Relaxed point defects in Tl2Cu2GeSe4 (Ibam)

Each is one defect in a periodic cell, named by the atoms that it adds and removes. Nearby atoms may have rearranged, and its site needn't be the most stable one. Unless it was free, the lattice is the bulk crystal's, which may come from another functional.

Se in place of one Tl atom (Cu12Ge6Se25Tl11, charge +1), loosely relaxed in r2SCAN+rVV10:
54
Lattice="0 11.5251 0 8.1169 5.7626 -6.8263 -8.1169 5.7626 -6.8263" pbc="T T T"
Se -1.293 10.236 -11.685
Se 1.244 12.979 -11.703
Se -1.443 15.962 -11.719
Se 1.413 18.789 -11.723
Cu -2.62 20.289 -10.435
Cu -2.665 14.178 -10.336
Cu -0.062 14.639 -10.293
Ge 0.027 11.569 -10.216
Cu 2.706 14.24 -10.243
Ge -2.757 17.263 -10.24
Ge 2.542 17.402 -10.214
Cu -0.012 19.991 -10.203
Cu 2.67 8.82 -10.133
Se -4.1 10.104 -8.925
Se -3.977 15.757 -8.862
Se -1.284 12.934 -8.797
Se 4.091 12.881 -8.82
Se 1.39 15.871 -8.827
Se -1.517 18.728 -8.811
Se 1.237 10.146 -8.738
Se 3.935 18.619 -8.737
Tl -6.768 15.92 -6.864
Tl -4.104 6.828 -6.813
Tl 1.245 7.227 -6.827
Tl 6.79 7.331 -6.829
Se -5.374 9.76 -6.804
Tl 4.066 10.03 -6.83
Tl -1.359 10.147 -6.85
Tl 6.826 12.846 -6.85
Tl -4.108 13.038 -6.828
Tl 1.336 12.989 -6.807
Tl -1.354 15.818 -6.819
Tl 4.049 15.853 -6.815
Se 1.401 4.409 -4.856
Se -1.512 7.197 -4.865
Se 3.94 7.165 -4.899
Se 1.206 10.165 -4.919
Se -3.983 4.258 -4.798
Se -4.099 10.192 -4.751
Se 4.08 12.929 -4.84
Se -1.323 12.971 -4.84
Cu 2.604 8.831 -3.513
Cu -0.011 3.11 -3.432
Ge -2.719 5.723 -3.418
Ge 2.601 5.873 -3.436
Cu -0.022 8.436 -3.415
Ge -0.038 11.546 -3.446
Cu 2.643 14.231 -3.403
Cu -2.711 8.766 -3.322
Cu -2.739 14.192 -3.265
Se -1.318 10.145 -1.998
Se 1.225 12.911 -1.973
Se -1.418 4.387 -1.949
Se 1.413 7.211 -1.926

Cu in place of one Se atom (Cu13Ge6Se23Tl12, charge +1), relaxed in r2SCAN+rVV10:
54
Lattice="0 11.5251 0 8.1169 5.7626 -6.8263 -8.1169 5.7626 -6.8263" pbc="T T T"
Cu 1.487 13.133 -11.892
Se -1.185 10.236 -11.704
Se -1.446 15.834 -11.702
Se 1.438 18.689 -11.722
Ge 0.201 11.774 -10.411
Cu -2.632 8.958 -10.271
Cu 0.027 14.484 -10.324
Ge -2.671 17.308 -10.254
Ge 2.672 17.295 -10.263
Cu 0.006 20.02 -10.265
Cu 2.724 8.841 -10.231
Cu -2.731 14.19 -10.213
Cu 2.807 14.279 -10.157
Se 1.278 10.224 -8.893
Se 4.079 12.815 -8.85
Se 1.415 15.803 -8.878
Se -4.209 10.058 -8.786
Se -1.226 12.936 -8.83
Se -3.964 15.918 -8.826
Se -1.424 18.708 -8.803
Se 3.882 18.644 -8.731
Tl -1.368 10.142 -7.058
Tl 3.981 10.104 -6.871
Tl -4.042 12.941 -6.922
Tl 6.774 12.952 -6.905
Tl -1.317 15.84 -6.875
Tl 6.725 7.161 -6.816
Tl 1.297 7.284 -6.754
Tl -6.749 15.84 -6.831
Tl -4.167 7.074 -6.701
Tl -6.782 9.947 -6.703
Tl 1.351 12.957 -6.737
Tl 4.052 15.849 -6.737
Se -3.957 4.308 -4.898
Se -1.526 7.184 -4.902
Se 1.196 10.14 -4.9
Se 4.228 12.987 -4.871
Se 1.395 4.367 -4.825
Se 3.937 7.163 -4.845
Se -4.151 10.08 -4.827
Se -1.344 12.936 -4.815
Ge -2.694 5.705 -3.454
Cu -0.006 3.056 -3.378
Ge 2.686 5.749 -3.396
Cu -0.029 8.418 -3.447
Cu -2.662 8.828 -3.377
Cu 2.661 8.907 -3.448
Ge -0.072 11.499 -3.421
Cu 2.675 14.134 -3.429
Cu -2.733 14.152 -3.257
Se 1.431 7.196 -1.984
Se 1.238 12.868 -1.974
Se -1.458 4.356 -1.941
Se -1.274 10.098 -1.919

Cu in place of one Se atom (Cu13Ge6Se23Tl12, charge -1), relaxed in r2SCAN+rVV10:
54
Lattice="0 11.5251 0 8.1169 5.7626 -6.8263 -8.1169 5.7626 -6.8263" pbc="T T T"
Cu 1.288 13.121 -12.026
Se -1.232 10.117 -11.795
Se -1.489 15.923 -11.687
Se 1.522 18.772 -11.695
Ge 0.519 11.45 -10.425
Cu 2.693 14.299 -10.402
Cu 0.059 14.574 -10.431
Cu -2.682 8.938 -10.303
Ge 2.757 17.34 -10.255
Cu 0.004 20.097 -10.265
Cu 2.768 8.853 -10.173
Cu -2.648 14.111 -10.205
Ge -2.755 17.316 -10.222
Se -1.002 12.846 -8.995
Se 4.01 12.911 -8.959
Se 1.433 15.858 -8.93
Se -4.203 10.07 -8.794
Se -3.963 15.819 -8.831
Se -1.462 18.72 -8.835
Se 4.05 18.575 -8.705
Se 1.294 9.855 -8.546
Tl -1.378 10.149 -7.012
Tl -3.964 12.892 -6.978
Tl 1.348 7.138 -6.898
Tl 1.34 12.981 -6.862
Tl -1.313 15.826 -6.912
Tl 3.977 10.143 -6.826
Tl 6.735 13.016 -6.751
Tl -6.762 15.865 -6.839
Tl 4.093 15.84 -6.728
Tl -4.23 7.169 -6.631
Tl -6.83 10.039 -6.647
Tl 6.797 7.214 -6.465
Se -3.964 4.307 -4.869
Se -1.497 7.139 -4.942
Se -4.085 10.213 -4.909
Se 1.173 10.218 -4.897
Se 1.397 4.316 -4.78
Se 3.925 7.166 -4.829
Se -1.294 13.003 -4.817
Se 4.064 12.953 -4.806
Cu -0.049 8.443 -3.528
Cu -2.71 8.846 -3.486
Cu 2.614 8.909 -3.513
Ge -2.708 5.738 -3.444
Ge 2.655 5.756 -3.377
Ge -0.084 11.539 -3.38
Cu -0.04 3.089 -3.303
Cu 2.589 14.13 -3.302
Cu -2.722 14.205 -3.27
Se 1.397 7.24 -2.011
Se -1.282 10.043 -1.979
Se -1.485 4.404 -1.909
Se 1.158 12.874 -1.841

Cu in place of one Se atom (Cu13Ge6Se23Tl12, charge -3), relaxed in r2SCAN+rVV10:
54
Lattice="0 11.5251 0 8.1169 5.7626 -6.8263 -8.1169 5.7626 -6.8263" pbc="T T T"
Se 1.471 19.165 -12.046
Cu 1.178 13.131 -11.92
Se -1.424 10.219 -11.703
Se -1.482 15.81 -11.626
Ge 0.349 11.468 -10.361
Cu 2.66 14.428 -10.416
Cu 0.036 14.58 -10.252
Cu -0.045 20.11 -10.345
Cu 2.776 8.695 -10.17
Cu -2.728 8.852 -10.246
Ge -2.763 17.279 -10.243
Ge 2.515 17.402 -10.194
Cu -2.696 14.124 -10.105
Se 4.016 12.933 -9.022
Se -1.125 12.805 -8.857
Se -1.388 18.655 -8.897
Se -4.241 10.012 -8.754
Se -4.035 15.876 -8.811
Se 1.27 9.825 -8.604
Se 1.458 15.57 -8.591
Se 4.117 18.614 -8.582
Tl -1.418 10.082 -6.964
Tl 3.985 10.058 -6.954
Tl -1.309 15.86 -6.979
Tl 1.411 7.112 -6.895
Tl -4.002 12.915 -6.874
Tl 1.352 12.902 -6.893
Tl 4.138 15.765 -6.908
Tl 6.824 7.188 -6.692
Tl 6.903 13.075 -6.721
Tl -6.806 10.112 -6.474
Tl -6.793 16.076 -6.522
Tl -4.356 7.31 -6.447
Se 1.459 4.348 -4.866
Se -1.467 7.153 -4.938
Se 1.208 10.143 -4.905
Se -4.064 10.228 -4.896
Se 4.131 12.912 -4.905
Se -3.937 4.27 -4.8
Se 3.983 7.143 -4.806
Se -1.259 12.979 -4.812
Cu 0.003 8.4 -3.505
Cu 2.664 8.857 -3.513
Cu 2.671 14.137 -3.47
Cu 0.01 3.129 -3.388
Ge -2.673 5.747 -3.449
Ge 2.701 5.718 -3.392
Cu -2.688 8.891 -3.435
Ge 0.002 11.525 -3.406
Cu -2.689 14.167 -3.255
Se 1.463 7.189 -2.027
Se -1.176 10.039 -1.958
Se 1.239 12.949 -1.972
Se -1.403 4.437 -1.938

Cu in place of one Se atom (Cu13Ge6Se23Tl12, charge -2, atomic moments summing to 0.6 μB), relaxed in r2SCAN+rVV10:
54
Lattice="0 11.5251 0 8.1169 5.7626 -6.8263 -8.1169 5.7626 -6.8263" pbc="T T T"
Se 1.435 19.12 -12.048
Cu 1.271 13.109 -11.854
Se -1.355 10.262 -11.651
Se -1.45 15.799 -11.64
Ge 0.184 11.649 -10.314
Cu 2.746 14.401 -10.321
Cu -0.048 20.011 -10.34
Cu 2.728 8.694 -10.187
Cu -2.694 8.866 -10.246
Cu -0.011 14.55 -10.192
Ge -2.719 17.284 -10.242
Ge 2.427 17.366 -10.199
Cu -2.736 14.173 -10.106
Se 4.055 12.895 -8.966
Se -1.37 18.652 -8.856
Se -4.241 9.997 -8.769
Se 1.225 10.027 -8.767
Se -1.264 12.854 -8.751
Se -4.024 15.929 -8.791
Se 1.465 15.464 -8.555
Se 3.997 18.653 -8.618
Tl -1.434 10.068 -6.953
Tl 3.996 10.086 -6.99
Tl 4.149 15.833 -6.916
Tl -1.319 15.869 -6.925
Tl 1.393 7.224 -6.807
Tl 6.839 7.174 -6.813
Tl -4.044 12.931 -6.822
Tl 1.35 12.871 -6.829
Tl 6.904 12.982 -6.827
Tl -4.302 7.31 -6.502
Tl -6.797 10.013 -6.499
Tl -6.778 16.084 -6.5
Se 1.486 4.397 -4.924
Se -1.481 7.169 -4.908
Se 1.232 10.081 -4.892
Se -4.106 10.201 -4.876
Se 4.234 12.934 -4.936
Se -3.958 4.279 -4.805
Se 3.996 7.163 -4.821
Se -1.287 12.935 -4.828
Cu 2.707 14.144 -3.557
Cu 0.038 3.114 -3.511
Ge -2.668 5.722 -3.445
Ge 2.727 5.724 -3.407
Cu 0.015 8.382 -3.449
Cu -2.678 8.891 -3.421
Cu 2.695 8.858 -3.426
Ge 0.009 11.503 -3.431
Cu -2.71 14.127 -3.281
Se 1.271 12.957 -2.059
Se -1.382 4.371 -1.985
Se 1.483 7.155 -2.005
Se -1.177 10.065 -1.942

Cu in place of one Ge atom (Cu13Ge5Se24Tl12, charge -3), relaxed in r2SCAN+rVV10:
54
Lattice="0 11.5251 0 8.1169 5.7626 -6.8263 -8.1169 5.7626 -6.8263" pbc="T T T"
Se -1.346 10.15 -11.835
Se 1.34 12.935 -11.799
Se -1.471 15.819 -11.589
Se 1.455 18.812 -11.562
Cu -2.755 8.916 -10.345
Cu 2.805 14.109 -10.3
Cu -0.059 14.279 -10.262
Cu -0.056 8.787 -10.221
Cu 2.803 8.943 -10.184
Cu 0.011 11.525 -10.238
Ge -2.754 17.29 -10.24
Ge 2.712 17.289 -10.24
Cu -2.749 14.13 -10.135
Se 1.463 15.763 -8.915
Se -1.465 18.761 -8.893
Se -4.244 10.068 -8.83
Se 4.268 12.929 -8.81
Se 4.025 18.594 -8.75
Se 1.349 10.121 -8.679
Se -4.019 15.945 -8.743
Se -1.337 12.907 -8.642
Tl -1.36 10.162 -7.132
Tl 1.342 12.872 -7.104
Tl 1.296 7.349 -7.043
Tl -1.275 15.721 -7.018
Tl 4.034 10.1 -6.911
Tl -4.037 12.965 -6.857
Tl 4.072 15.843 -6.784
Tl -4.094 7.176 -6.749
Tl -6.821 9.94 -6.613
Tl 6.839 13.095 -6.639
Tl 6.756 7.122 -6.533
Tl -6.785 15.938 -6.542
Se 1.416 4.371 -4.894
Se -1.401 7.217 -4.879
Se 1.239 10.146 -4.863
Se -4.097 10.219 -4.902
Se -1.257 12.942 -4.866
Se 4.091 12.865 -4.914
Se -3.854 4.361 -4.849
Se 3.87 7.225 -4.821
Cu -2.687 8.896 -3.484
Cu 2.654 14.149 -3.468
Cu 0.031 3.072 -3.442
Ge -2.574 5.763 -3.417
Ge 2.626 5.765 -3.412
Cu 0.03 8.455 -3.388
Cu 2.651 8.909 -3.36
Ge -0.023 11.526 -3.414
Cu -2.689 14.157 -3.343
Se -1.396 4.314 -1.951
Se -1.256 10.112 -1.961
Se 1.244 12.906 -1.966
Se 1.421 7.164 -1.932

Cu in place of one Ge atom (Cu13Ge5Se24Tl12, charge -2, atomic moments summing to 0.8 μB), relaxed in r2SCAN+rVV10:
54
Lattice="0 11.5251 0 8.1169 5.7626 -6.8263 -8.1169 5.7626 -6.8263" pbc="T T T"
Se -1.279 10.125 -11.826
Se 1.284 12.922 -11.802
Se -1.462 15.821 -11.612
Se 1.461 18.809 -11.602
Cu -2.721 8.923 -10.352
Cu 2.756 14.122 -10.329
Cu -0.037 14.349 -10.27
Cu -0.035 8.704 -10.213
Cu 0.002 11.519 -10.244
Ge -2.727 17.291 -10.24
Ge 2.689 17.292 -10.24
Cu 2.755 8.93 -10.145
Cu -2.717 14.128 -10.123
Se 1.462 15.774 -8.882
Se -1.459 18.758 -8.866
Se -4.214 10.069 -8.834
Se 4.224 12.939 -8.828
Se -3.985 15.92 -8.758
Se 3.992 18.622 -8.764
Se 1.282 10.134 -8.674
Se -1.268 12.919 -8.662
Tl 1.298 7.346 -6.988
Tl -1.371 10.153 -7.047
Tl 1.355 12.901 -7.004
Tl -1.284 15.746 -6.957
Tl 4.019 10.159 -6.937
Tl -4.017 12.901 -6.874
Tl 4.089 15.901 -6.773
Tl -4.109 7.123 -6.721
Tl -6.822 9.939 -6.669
Tl 6.83 13.066 -6.694
Tl 6.746 7.127 -6.605
Tl -6.772 15.916 -6.649
Se 1.433 4.374 -4.89
Se -1.413 7.211 -4.871
Se 1.243 10.144 -4.859
Se -4.132 10.195 -4.892
Se -1.261 12.943 -4.866
Se 4.124 12.887 -4.899
Se -3.903 4.354 -4.826
Se 3.9 7.228 -4.818
Cu -2.692 8.895 -3.483
Cu 2.658 14.156 -3.464
Cu 0.03 3.079 -3.446
Ge -2.605 5.764 -3.416
Ge 2.654 5.768 -3.411
Cu 0.028 8.448 -3.383
Cu 2.652 8.903 -3.362
Ge -0.023 11.527 -3.415
Cu -2.691 14.162 -3.35
Se -1.408 4.32 -1.959
Se -1.261 10.113 -1.966
Se 1.248 12.908 -1.972
Se 1.437 7.163 -1.933

Tl in place of one Se atom (Cu12Ge6Se23Tl13, charge +1), relaxed in r2SCAN+rVV10:
54
Lattice="0 11.5251 0 8.1169 5.7626 -6.8263 -8.1169 5.7626 -6.8263" pbc="T T T"
Se -1.195 10.126 -11.792
Tl 1.334 13.666 -11.85
Se -1.471 15.823 -11.708
Se 1.513 18.798 -11.74
Cu -2.671 8.865 -10.358
Ge 0.427 11.36 -10.313
Ge -2.724 17.261 -10.277
Ge 2.677 17.316 -10.329
Cu 0.002 20.065 -10.293
Cu 2.719 8.87 -10.156
Cu -2.778 14.069 -10.181
Cu -0.343 14.785 -9.885
Cu 3.162 14.509 -9.692
Se -1.16 12.763 -8.927
Se -1.443 18.674 -8.881
Se -4.128 10.11 -8.849
Se -3.951 15.847 -8.804
Se 1.414 15.901 -8.833
Se 3.996 18.575 -8.828
Se 4.163 12.752 -8.647
Se 1.203 9.852 -8.536
Tl -6.925 10.425 -7.16
Tl -3.909 12.941 -7.082
Tl -3.965 7.142 -7.005
Tl 6.544 7.033 -6.851
Tl 1.315 7.103 -6.872
Tl 3.984 10.022 -6.872
Tl 1.289 12.938 -6.906
Tl -6.735 15.771 -6.944
Tl -1.395 10.089 -6.768
Tl 4.095 15.749 -6.696
Tl -1.398 15.751 -6.7
Tl 6.76 13.029 -6.642
Se 1.444 4.279 -4.852
Se -1.454 7.132 -4.897
Se 3.912 7.177 -4.906
Se -4.258 9.972 -4.863
Se 1.25 10.225 -4.858
Se -1.308 12.911 -4.88
Se -4.072 4.44 -4.816
Se 4.068 12.892 -4.835
Cu 0.053 8.447 -3.551
Cu -2.525 8.92 -3.589
Ge 2.709 5.729 -3.471
Cu 2.703 8.913 -3.504
Cu 0.001 3.038 -3.407
Ge -2.691 5.757 -3.404
Ge -0.022 11.574 -3.38
Cu -2.777 14.177 -3.449
Cu 2.667 14.143 -3.313
Se 1.452 7.192 -2.056
Se -1.499 4.263 -1.993
Se -1.246 10.087 -1.982
Se 1.21 12.915 -1.842

Tl in place of one Se atom (Cu12Ge6Se23Tl13, charge +3), loosely relaxed in r2SCAN+rVV10:
54
Lattice="0 11.5251 0 8.1169 5.7626 -6.8263 -8.1169 5.7626 -6.8263" pbc="T T T"
Se -1.255 10.209 -11.773
Se -1.524 15.804 -11.801
Se 1.483 18.777 -11.809
Tl 2.156 12.521 -11.536
Cu -0.021 20.002 -10.397
Cu -2.653 8.88 -10.317
Cu -2.803 14.159 -10.272
Ge -2.734 17.256 -10.339
Ge 2.617 17.333 -10.326
Cu 2.712 8.919 -10.23
Ge -0.083 11.463 -10.144
Cu -0.346 14.851 -10.011
Cu 3.159 14.455 -9.891
Se -1.35 18.618 -8.967
Se 1.442 15.796 -8.884
Se -4.076 10.186 -8.824
Se -1.315 12.977 -8.815
Se -3.949 15.898 -8.815
Se 3.846 18.666 -8.797
Se 1.124 9.986 -8.722
Se 4.109 12.737 -8.73
Tl -3.878 7.309 -7.24
Tl -6.771 15.719 -7.069
Tl -6.81 10.124 -6.966
Tl -4.042 13.004 -6.971
Tl 6.567 7.15 -6.894
Tl 3.935 10.03 -6.925
Tl 1.284 7.196 -6.806
Tl 1.354 12.928 -6.75
Tl 4.06 15.823 -6.772
Tl -1.304 15.858 -6.779
Tl -1.406 10.142 -6.684
Tl 6.753 12.941 -6.748
Se -4.003 4.415 -4.856
Se -1.455 7.165 -4.91
Se 3.875 7.187 -4.921
Se -4.258 10.071 -4.896
Se 1.451 4.261 -4.824
Se 1.258 10.216 -4.827
Se -1.312 12.957 -4.813
Se 4.086 13.002 -4.807
Cu -2.494 9.021 -3.704
Ge 2.703 5.736 -3.464
Cu 0.039 8.425 -3.493
Ge -2.628 5.749 -3.409
Cu 2.656 8.884 -3.404
Ge -0.037 11.569 -3.364
Cu 0.027 3.058 -3.336
Cu -2.702 14.135 -3.25
Cu 2.672 14.169 -3.196
Se 1.416 7.127 -2.02
Se -1.287 10.086 -1.977
Se -1.459 4.326 -1.943
Se 1.197 12.891 -1.807

Tl in place of one Se atom (Cu12Ge6Se23Tl13, charge -1), loosely relaxed in r2SCAN+rVV10:
54
Lattice="0 11.5251 0 8.1169 5.7626 -6.8263 -8.1169 5.7626 -6.8263" pbc="T T T"
Se 1.456 19.14 -12.08
Tl 1.314 13.626 -11.911
Se -1.375 10.224 -11.7
Se -1.405 15.767 -11.651
Cu -0.061 20.053 -10.384
Cu -2.71 8.806 -10.299
Ge 0.294 11.425 -10.265
Ge -2.713 17.203 -10.258
Ge 2.387 17.32 -10.298
Cu 2.705 8.693 -10.194
Cu -2.765 14.072 -10.114
Cu 3.07 14.623 -9.925
Cu -0.326 14.72 -9.807
Se -1.39 18.62 -8.9
Se -4.156 10.057 -8.792
Se -1.26 12.715 -8.794
Se 4.098 12.847 -8.82
Se -3.975 15.848 -8.765
Se 3.976 18.552 -8.72
Se 1.18 9.811 -8.621
Se 1.41 15.544 -8.484
Tl 6.564 7.113 -6.982
Tl 3.953 10.014 -6.978
Tl -6.863 10.536 -6.974
Tl 1.372 7.06 -6.881
Tl -3.945 7.161 -6.934
Tl 1.303 12.864 -6.889
Tl -1.39 10.097 -6.758
Tl -3.948 12.964 -6.795
Tl 4.114 15.746 -6.809
Tl -1.351 15.771 -6.752
Tl 6.789 13.111 -6.686
Tl -6.835 16.008 -6.647
Se -4.196 10.049 -4.973
Se 1.508 4.325 -4.857
Se -1.41 7.116 -4.905
Se 3.965 7.18 -4.876
Se 1.262 10.155 -4.856
Se 4.139 12.825 -4.886
Se -4.041 4.37 -4.769
Se -1.267 12.954 -4.788
Cu -2.556 8.921 -3.593
Cu 0.068 8.404 -3.509
Cu 2.739 8.896 -3.491
Cu 0.036 3.132 -3.404
Ge 2.763 5.729 -3.434
Ge -2.681 5.764 -3.428
Ge 0.043 11.546 -3.38
Cu 2.752 14.137 -3.446
Cu -2.772 14.165 -3.302
Se -1.447 4.361 -1.965
Se 1.525 7.193 -2.04
Se -1.19 10.054 -1.983
Se 1.27 12.985 -1.953

Tl in place of one Se atom (Cu12Ge6Se23Tl13, charge -3), loosely relaxed in r2SCAN+rVV10:
54
Lattice="0 11.5251 0 8.1169 5.7626 -6.8263 -8.1169 5.7626 -6.8263" pbc="T T T"
Se 1.461 19.145 -12.067
Tl 1.581 13.482 -12.04
Se -1.12 15.406 -11.811
Se -1.338 10.221 -11.607
Ge -2.814 17.054 -10.427
Cu -0.037 20.02 -10.337
Cu -2.714 20.152 -10.314
Cu 2.702 8.714 -10.201
Ge 0.237 11.562 -10.215
Ge 2.31 17.346 -10.228
Cu -2.678 14.263 -10.105
Cu 3.033 14.654 -9.855
Cu -0.151 14.637 -9.828
Se -1.356 18.539 -8.936
Se -4.139 10.026 -8.836
Se 4.165 12.896 -8.811
Se -1.336 12.744 -8.722
Se 3.958 18.631 -8.744
Se 1.202 9.906 -8.645
Se -3.996 15.664 -8.514
Se 1.429 15.501 -8.336
Tl -3.907 7.032 -7.178
Tl -6.827 10.461 -6.982
Tl 1.371 7.134 -6.924
Tl -1.449 10.006 -6.893
Tl 3.998 10.083 -6.928
Tl 6.506 6.999 -6.829
Tl 1.343 12.83 -6.834
Tl -3.988 12.968 -6.78
Tl -1.343 15.782 -6.826
Tl 4.122 15.799 -6.68
Tl -6.861 15.97 -6.702
Tl 6.778 13.045 -6.604
Se 4.041 13.136 -5.161
Se -1.429 7.157 -4.944
Se -4.256 10.119 -4.892
Se -4.073 4.425 -4.766
Se 1.452 4.469 -4.836
Se 3.949 7.288 -4.793
Se 1.268 10.154 -4.817
Se -1.267 12.975 -4.813
Cu -2.596 8.932 -3.625
Cu 0.027 3.163 -3.45
Cu 0.051 8.387 -3.494
Cu 2.699 14.165 -3.473
Ge -2.683 5.802 -3.448
Ge 2.76 5.782 -3.395
Cu 2.698 8.95 -3.369
Ge -0.004 11.548 -3.381
Cu -2.769 14.197 -3.356
Se -1.465 4.377 -1.99
Se 1.467 7.172 -1.987
Se -1.21 10.015 -2.004
Se 1.223 13.007 -1.973

Tl in place of one Se atom (Cu12Ge6Se23Tl13, charge +2, atomic moments summing to 0.8 μB), loosely relaxed in r2SCAN+rVV10:
54
Lattice="0 11.5251 0 8.1169 5.7626 -6.8263 -8.1169 5.7626 -6.8263" pbc="T T T"
Se -1.267 10.208 -11.77
Se -1.514 15.786 -11.792
Se 1.482 18.776 -11.799
Tl 2.192 12.668 -11.647
Cu -0.029 20.03 -10.412
Cu -2.673 8.864 -10.339
Ge -2.736 17.231 -10.344
Ge 2.624 17.342 -10.31
Cu 2.697 8.883 -10.182
Ge 0.058 11.495 -10.193
Cu -2.821 14.123 -10.23
Cu -0.379 14.82 -9.97
Cu 3.196 14.496 -9.876
Se -1.348 18.609 -8.995
Se 1.431 15.797 -8.895
Se -4.085 10.177 -8.842
Se -1.307 12.921 -8.795
Se -3.965 15.896 -8.805
Se 3.871 18.637 -8.761
Se 1.107 9.928 -8.67
Se 4.099 12.741 -8.727
Tl -3.836 7.336 -7.28
Tl -6.809 10.156 -6.95
Tl -4.027 12.994 -6.968
Tl -6.785 15.725 -7.013
Tl 3.921 10.04 -6.938
Tl 1.268 7.15 -6.82
Tl 6.586 7.143 -6.85
Tl 1.327 12.918 -6.796
Tl -1.346 15.839 -6.783
Tl 4.067 15.816 -6.76
Tl -1.397 10.137 -6.727
Tl 6.736 12.975 -6.712
Se -1.477 7.159 -4.906
Se 3.867 7.198 -4.914
Se -4.206 10.133 -4.884
Se 1.452 4.269 -4.843
Se -4.039 4.399 -4.818
Se 1.241 10.204 -4.828
Se -1.305 12.968 -4.811
Se 4.075 12.955 -4.829
Cu -2.475 9.024 -3.695
Ge 2.691 5.739 -3.468
Cu 0.038 8.418 -3.497
Cu 0.025 3.074 -3.351
Ge -2.647 5.744 -3.406
Cu 2.653 8.884 -3.402
Ge -0.03 11.577 -3.366
Cu -2.726 14.14 -3.256
Cu 2.677 14.17 -3.246
Se 1.402 7.118 -2.017
Se -1.276 10.098 -1.968
Se -1.459 4.325 -1.943
Se 1.208 12.909 -1.822

Ge in place of one Se atom (Cu12Ge7Se23Tl12, charge -2), relaxed in r2SCAN+rVV10:
54
Lattice="0 11.5251 0 8.1169 5.7626 -6.8263 -8.1169 5.7626 -6.8263" pbc="T T T"
Ge 1.296 12.929 -11.955
Se 1.441 18.76 -11.678
Se -1.344 10.136 -11.594
Se -1.508 15.815 -11.627
Cu 2.692 14.183 -10.45
Cu 0.094 14.497 -10.403
Ge 0.133 11.612 -10.311
Cu -2.754 8.821 -10.198
Ge -2.765 17.267 -10.241
Ge 2.687 17.302 -10.218
Cu -0.039 19.967 -10.205
Cu 2.741 8.83 -10.127
Cu -2.673 14.165 -10.078
Se 4.155 13.01 -8.872
Se -4.248 10.041 -8.764
Se 1.46 15.802 -8.817
Se -4.043 15.908 -8.77
Se -1.452 18.627 -8.807
Se 1.219 10.05 -8.714
Se -1.229 12.85 -8.711
Se 4.051 18.587 -8.73
Tl 1.379 7.185 -6.89
Tl -1.403 10.074 -6.899
Tl 4.031 10.078 -6.887
Tl -4.081 13.041 -6.865
Tl -1.345 15.886 -6.891
Tl 1.374 12.96 -6.841
Tl 6.86 13.036 -6.793
Tl 4.187 15.922 -6.831
Tl -4.204 7.25 -6.725
Tl 6.849 7.153 -6.674
Tl -6.835 10.083 -6.645
Tl -6.791 15.957 -6.563
Se 1.453 4.386 -4.931
Se -1.463 7.167 -4.897
Se 1.243 10.141 -4.887
Se -4.113 10.265 -4.921
Se -1.259 12.946 -4.866
Se 4.159 12.912 -4.923
Se -3.932 4.316 -4.781
Se 3.981 7.186 -4.779
Cu 0.02 3.129 -3.476
Cu 0.018 8.407 -3.46
Cu -2.735 8.927 -3.509
Cu 2.684 14.164 -3.519
Ge 2.691 5.731 -3.408
Ge -2.679 5.783 -3.397
Cu 2.661 8.869 -3.423
Ge -0.001 11.537 -3.423
Cu -2.696 14.17 -3.348
Se -1.42 4.374 -1.962
Se 1.439 7.148 -1.988
Se -1.213 10.064 -2.007
Se 1.247 12.963 -2.023

Ge in place of one Se atom (Cu12Ge7Se23Tl12, charge -1, atomic moments summing to 0.6 μB), relaxed in r2SCAN+rVV10:
54
Lattice="0 11.5251 0 8.1169 5.7626 -6.8263 -8.1169 5.7626 -6.8263" pbc="T T T"
Ge 1.361 12.877 -11.889
Se -1.47 15.814 -11.664
Se 1.465 18.747 -11.658
Se -1.348 10.148 -11.6
Cu 2.662 14.235 -10.401
Cu 0.123 14.521 -10.396
Ge 0.122 11.568 -10.265
Cu -2.744 8.818 -10.195
Ge -2.723 17.252 -10.249
Ge 2.701 17.33 -10.196
Cu -0.051 19.975 -10.23
Cu 2.74 8.853 -10.141
Cu -2.661 14.164 -10.113
Se 4.096 12.978 -8.888
Se -4.23 10.052 -8.762
Se -4.027 15.901 -8.798
Se 1.446 15.854 -8.817
Se -1.432 18.619 -8.808
Se 1.208 10.039 -8.707
Se -1.2 12.897 -8.719
Se 4.015 18.641 -8.714
Tl -4.144 7.194 -6.871
Tl -1.427 10.118 -6.888
Tl 4.026 10.093 -6.892
Tl -4.062 13.026 -6.889
Tl -1.363 15.846 -6.868
Tl 1.358 7.192 -6.797
Tl 1.374 12.939 -6.79
Tl 6.837 12.998 -6.821
Tl 4.133 15.863 -6.835
Tl 6.893 7.139 -6.73
Tl -6.79 10.094 -6.663
Tl -6.809 15.888 -6.593
Se 1.452 4.395 -4.924
Se -1.485 7.198 -4.894
Se 1.217 10.137 -4.881
Se -4.126 10.251 -4.862
Se 4.182 12.901 -4.914
Se -1.288 12.955 -4.852
Se -3.973 4.345 -4.818
Se 3.998 7.181 -4.794
Cu 0.013 3.131 -3.48
Cu -2.717 8.913 -3.462
Cu 2.697 14.17 -3.52
Ge 2.706 5.735 -3.411
Ge -2.701 5.787 -3.425
Cu 0.008 8.401 -3.431
Cu 2.663 8.862 -3.445
Ge -0.022 11.535 -3.419
Cu -2.717 14.202 -3.346
Se -1.437 4.389 -1.98
Se 1.454 7.149 -1.986
Se -1.228 10.093 -1.968
Se 1.249 12.966 -2.039
